Relaxed structures: P63mc PbI2(0001) [4H polytype] on P42/mnm MgF2(101)

4 cells of PbI2(0001) on 3 of MgF2(101), with [11-20] along [010]; the film is strained by +4.1% and +0.4% in the plane and −2.5% along its normal. The learned potential PET-MAD placed the film on the substrate, for up to three pairs of terminations. DFT then relaxed up to 6 Å on each side of the interface, with the rest of the substrate held and the rest of the film rigid, and the same atoms of each slab alone.

The interface (96 F, 32 I, 48 Mg and 16 Pb atoms), relaxed in r2SCAN+rVV10:
192
Lattice="4.5863 0 0 0 16.4851 0 0 0 60.48" pbc="T T F"
F 0.908 2.258 6.986
F 1.381 5.004 6.984
F 0.908 7.753 6.986
F 1.381 10.499 6.984
F 0.908 13.248 6.986
F 1.381 15.994 6.984
Mg 0.13 0.723 7.773
Mg 2.162 3.471 7.772
Mg 0.13 6.218 7.773
Mg 2.162 8.966 7.772
Mg 0.13 11.713 7.773
Mg 2.162 14.461 7.772
F 3.187 1.837 8.439
F 3.69 4.585 8.44
F 3.187 7.332 8.439
F 3.69 10.08 8.44
F 3.187 12.827 8.439
F 3.69 15.575 8.44
F 0.902 0.598 9.563
F 1.39 3.345 9.563
F 0.902 6.093 9.563
F 1.39 8.84 9.563
F 0.902 11.588 9.563
F 1.39 14.335 9.563
Mg 2.314 1.75 10.273
Mg 4.566 4.497 10.273
Mg 2.314 7.245 10.273
Mg 4.566 9.992 10.273
Mg 2.314 12.74 10.273
Mg 4.566 15.487 10.273
F 3.191 0.156 11.038
F 3.689 2.903 11.038
F 3.191 5.651 11.038
F 3.689 8.398 11.038
F 3.191 11.146 11.038
F 3.689 13.893 11.038
F 1.388 1.682 12.048
F 0.905 4.429 12.048
F 1.388 7.177 12.048
F 0.905 9.924 12.048
F 1.388 12.672 12.048
F 0.905 15.419 12.048
Mg 2.293 0.093 12.813
Mg 0 2.84 12.813
Mg 2.293 5.588 12.813
Mg 0 8.335 12.813
Mg 2.293 11.083 12.813
Mg 0 13.831 12.813
F 3.682 1.252 13.578
F 3.198 3.999 13.578
F 3.682 6.747 13.578
F 3.198 9.494 13.578
F 3.682 12.242 13.578
F 3.198 14.989 13.578
F 1.388 0.015 14.574
F 0.905 2.762 14.574
F 1.388 5.51 14.574
F 0.905 8.257 14.574
F 1.388 11.005 14.574
F 0.905 13.752 14.574
Mg 0 1.173 15.339
Mg 2.293 3.921 15.339
Mg 0 6.668 15.339
Mg 2.293 9.416 15.339
Mg 0 12.163 15.339
Mg 2.293 14.911 15.339
F 3.198 2.332 16.104
F 3.682 5.08 16.104
F 3.198 7.827 16.104
F 3.682 10.575 16.104
F 3.198 13.322 16.104
F 3.682 16.07 16.104
F 0.905 1.095 17.101
F 1.388 3.842 17.101
F 0.905 6.59 17.101
F 1.388 9.338 17.101
F 0.905 12.085 17.101
F 1.388 14.833 17.101
Mg 2.293 2.254 17.865
Mg 0 5.001 17.865
Mg 2.293 7.749 17.865
Mg 0 10.496 17.865
Mg 2.293 13.244 17.865
Mg 0 15.991 17.865
F 3.198 0.665 18.63
F 3.682 3.413 18.63
F 3.198 6.16 18.63
F 3.682 8.908 18.63
F 3.198 11.655 18.63
F 3.682 14.403 18.63
F 1.388 2.175 19.627
F 0.905 4.923 19.627
F 1.388 7.67 19.627
F 0.905 10.418 19.627
F 1.388 13.165 19.627
F 0.905 15.913 19.627
Mg 2.293 0.587 20.391
Mg 0 3.334 20.391
Mg 2.293 6.082 20.391
Mg 0 8.829 20.391
Mg 2.293 11.577 20.391
Mg 0 14.324 20.391
F 3.7 1.734 21.156
F 3.181 4.483 21.158
F 3.699 7.228 21.156
F 3.177 9.974 21.155
F 3.699 12.723 21.155
F 3.178 15.47 21.154
F 1.401 0.529 22.171
F 0.891 3.278 22.174
F 1.404 6.026 22.174
F 0.886 8.771 22.175
F 1.402 11.518 22.173
F 0.889 14.265 22.171
Mg 0.021 1.678 22.943
Mg 2.274 4.427 22.946
Mg 0.017 7.17 22.943
Mg 2.27 9.916 22.94
Mg 0.017 12.667 22.939
Mg 2.271 15.415 22.938
F 3.694 0.071 23.642
F 3.184 2.82 23.647
F 3.179 8.311 23.648
F 3.696 11.057 23.639
F 3.178 13.807 23.644
F 3.699 5.566 23.655
F 0.89 1.592 24.772
F 1.406 4.342 24.775
F 0.885 7.095 24.772
F 1.408 9.838 24.775
F 0.885 12.578 24.768
F 1.39 15.325 24.76
Mg 2.419 2.702 25.444
Mg 2.413 8.19 25.448
Mg 4.459 10.938 25.433
Mg 2.399 13.692 25.438
Mg 4.462 16.43 25.439
Mg 4.472 5.457 25.458
F 3.192 1.147 26.193
F 3.698 3.903 26.202
F 3.18 6.643 26.211
F 3.699 9.385 26.201
F 3.192 12.15 26.19
F 3.659 14.896 26.197
I 0.8 6.744 29.037
I 0.874 14.982 29.081
I 3.045 2.566 29.204
I 3.067 10.809 29.206
Pb 3.071 5.327 30.878
Pb 3.128 13.557 30.912
Pb 0.8 1.18 31.017
Pb 0.784 9.417 31.005
I 0.789 3.946 32.727
I 0.841 12.16 32.747
I 3.073 7.979 32.787
I 3.065 16.225 32.8
I 3.05 2.44 36.037
I 0.757 6.562 36.037
I 3.05 10.683 36.037
I 0.757 14.804 36.037
Pb 0.754 3.846 37.858
Pb 3.047 7.968 37.858
Pb 0.754 12.089 37.858
Pb 3.047 16.21 37.858
I 0.756 1.125 39.678
I 3.049 5.247 39.678
I 0.756 9.368 39.678
I 3.049 13.489 39.678
I 3.048 2.523 42.919
I 0.755 6.645 42.919
I 3.048 10.766 42.919
I 0.755 14.887 42.919
Pb 0.755 1.119 44.744
Pb 3.048 5.24 44.744
Pb 0.755 9.361 44.744
Pb 3.048 13.483 44.744
I 0.752 3.84 46.565
I 3.045 7.961 46.565
I 0.752 12.082 46.565
I 3.045 16.203 46.565
I 3.051 2.371 49.825
I 0.757 6.492 49.825
I 3.051 10.613 49.825
I 0.757 14.735 49.825
Pb 0.757 3.78 51.64
Pb 3.051 7.902 51.64
Pb 0.757 12.023 51.64
Pb 3.051 16.144 51.64
I 0.76 1.071 53.468
I 3.053 5.192 53.468
I 0.76 9.314 53.468
I 3.053 13.435 53.468

The strained slab of P63mc PbI2(0001) [4H polytype] alone (32 I and 16 Pb atoms), relaxed in r2SCAN+rVV10:
48
Lattice="4.5863 0 0 0 16.4851 0 0 0 38.4" pbc="T T F"
I 2.997 2.586 7.027
I 0.704 6.707 7.027
I 2.997 10.828 7.027
I 0.704 14.95 7.027
Pb 0.706 1.175 8.858
Pb 2.999 5.296 8.858
Pb 0.706 9.418 8.858
Pb 2.999 13.539 8.858
I 0.704 3.888 10.674
I 2.998 8.009 10.674
I 0.704 12.131 10.674
I 2.998 16.252 10.674
I 2.999 2.438 13.942
I 0.706 6.56 13.942
I 2.999 10.681 13.942
I 0.706 14.802 13.942
Pb 0.702 3.845 15.763
Pb 2.995 7.966 15.763
Pb 0.702 12.087 15.763
Pb 2.995 16.208 15.763
I 0.704 1.123 17.583
I 2.997 5.245 17.583
I 0.704 9.366 17.583
I 2.997 13.487 17.583
I 2.996 2.522 20.824
I 0.703 6.643 20.824
I 2.996 10.764 20.824
I 0.703 14.885 20.824
Pb 0.704 1.117 22.649
Pb 2.997 5.238 22.649
Pb 0.704 9.359 22.649
Pb 2.997 13.481 22.649
I 0.701 3.838 24.47
I 2.994 7.959 24.47
I 0.701 12.08 24.47
I 2.994 16.201 24.47
I 2.999 2.369 27.73
I 0.706 6.49 27.73
I 2.999 10.611 27.73
I 0.706 14.733 27.73
Pb 0.706 3.779 29.545
Pb 2.999 7.9 29.545
Pb 0.706 12.021 29.545
Pb 2.999 16.142 29.545
I 0.708 1.069 31.373
I 3.001 5.19 31.373
I 0.708 9.312 31.373
I 3.001 13.433 31.373
